Relaxed structures: I-42d ZnGeAs2(110) on I-42d CuInSe2(110)

1 cell of ZnGeAs2(110) on 1 of CuInSe2(110), with [1-11] along [1-11]; the film is strained by +4.0% and +2.3% in the plane and −1.8% along its normal. The learned potential PET-MAD placed the film on the substrate, for up to three pairs of terminations. DFT then relaxed up to 6 Å on each side of the interface, with the rest of the substrate held and the rest of the film rigid, and the same atoms of each slab alone.

The interface (24 As, 11 Cu, 12 Ge, 11 In, 22 Se and 12 Zn atoms), relaxed in r2SCAN+rVV10:
92
Lattice="7.1032 0 0 -2.3901 6.689 0 0 0 57.6" pbc="T T F"
Se 2.552 0.927 6.518
Se 4.715 4.078 6.685
Cu 2.667 3.074 7.406
In -1.908 6.515 7.389
Cu 3.309 0.126 8.627
Se 1.193 4.343 8.73
In 5.916 3.265 8.832
Se 5.732 0.689 8.962
Se 2.285 0.762 10.731
Cu 4.705 6.684 10.838
In 2.359 3.377 10.854
Se 4.801 4.273 10.988
Se 5.988 0.937 12.779
In 3.552 0 12.902
Cu -1.195 3.345 12.902
Se 1.099 4.08 13.026
Se 4.65 4.08 14.825
In 0 0 14.948
Cu 2.357 3.345 14.948
Se 2.436 0.937 15.072
Se 1.241 4.282 16.87
Cu 3.552 0 16.994
In -1.195 3.345 16.994
Se 5.845 0.735 17.117
Se 2.294 0.735 18.916
Cu 0 0 19.039
In 2.357 3.345 19.039
Se 4.793 4.282 19.163
Se 5.988 0.937 20.962
In 3.552 0 21.085
Cu -1.195 3.345 21.085
Se 1.099 4.08 21.209
Se 4.64 4.083 22.985
In 0 0.003 23.129
Cu 2.361 3.319 23.109
Se 2.443 0.925 23.275
Se 1.238 4.288 25
In -1.184 3.338 25.125
Cu 3.533 0.008 25.24
Se 5.852 0.74 25.302
Se 2.311 0.772 27.176
In 2.259 3.437 27.25
Se 4.728 4.338 27.229
Cu 7.064 0.092 27.316
As 5.807 0.946 29.113
Ge 3.465 0.085 29.254
Zn 5.794 3.424 29.301
As 0.968 4.339 29.298
Ge 6.94 0.147 31.144
As 2.18 0.996 31.148
Zn 2.204 3.48 31.216
As 4.526 4.344 31.178
Zn 3.395 0.146 33.125
As 5.742 0.998 33.126
Ge 5.743 3.486 33.137
As 0.976 4.336 33.152
Zn 6.939 0.142 35.098
As 2.181 0.995 35.098
Ge 2.19 3.485 35.103
As 4.535 4.337 35.101
Ge 3.387 0.141 37.064
As 5.732 0.991 37.062
Zn 5.742 3.485 37.064
As 0.983 4.34 37.066
Ge 6.937 0.14 39.031
As 2.178 0.992 39.029
Zn 2.192 3.487 39.026
As 4.538 4.34 39.026
Zn 3.385 0.141 40.992
As 5.729 0.996 40.994
Ge 5.743 3.485 40.992
As 0.986 4.335 40.99
Zn 6.939 0.142 42.954
As 2.181 0.995 42.954
Ge 2.19 3.485 42.959
As 4.535 4.337 42.957
Ge 3.387 0.141 44.919
As 5.732 0.991 44.918
Zn 5.742 3.485 44.919
As 0.983 4.34 44.922
Ge 6.93 0.127 46.883
As 2.179 0.984 46.901
Zn 2.199 3.493 46.88
As 4.551 4.325 46.869
As 5.7 0.988 48.841
Ge 5.768 3.478 48.861
As 0.98 4.384 48.867
Zn 3.334 0.198 48.954
Ge 2.481 3.156 50.302
Zn -2.191 6.669 50.365
As 4.611 4.212 50.893
As 2.312 0.959 51.088

The strained slab of I-42d ZnGeAs2(110) alone (24 As, 12 Ge and 12 Zn atoms), relaxed in r2SCAN+rVV10:
48
Lattice="7.1032 0 0 -2.3901 6.689 0 0 0 35.84" pbc="T T F"
As 1.13 4.308 6.837
As 5.799 0.875 7.06
Zn -0.965 3.313 7.579
Ge 1.265 6.511 7.622
Zn 2.157 3.569 8.985
Ge 6.959 0.131 9.079
As 2.163 1.054 9.054
As 4.528 4.337 9.085
Zn 3.412 0.154 11.045
As 0.981 4.33 11.034
As 5.753 0.992 11.056
Ge 5.739 3.479 11.056
Zn 6.944 0.147 13.009
As 2.186 1 13.009
Ge 2.195 3.489 13.014
As 4.54 4.341 13.012
Ge 3.392 0.145 14.975
As 5.737 0.995 14.973
Zn 5.747 3.49 14.975
As 0.988 4.345 14.977
Ge 6.942 0.145 16.942
As 2.183 0.997 16.94
Zn 2.197 3.491 16.937
As 4.543 4.345 16.937
Zn 3.39 0.145 18.902
As 5.734 1 18.905
Ge 5.748 3.49 18.902
As 0.99 4.34 18.901
Zn 6.944 0.147 20.865
As 2.186 1 20.865
Ge 2.195 3.489 20.869
As 4.54 4.341 20.868
Ge 3.392 0.145 22.83
As 5.737 0.995 22.829
Zn 5.747 3.49 22.83
As 0.988 4.345 22.833
Ge 6.934 0.132 24.794
As 2.183 0.989 24.812
Zn 2.204 3.497 24.791
As 4.556 4.33 24.78
As 5.705 0.993 26.752
Ge 5.773 3.482 26.772
As 0.985 4.388 26.778
Zn 3.339 0.202 26.865
Ge 2.486 3.16 28.213
Zn -2.186 6.673 28.276
As 4.616 4.216 28.804
As 2.317 0.964 28.999
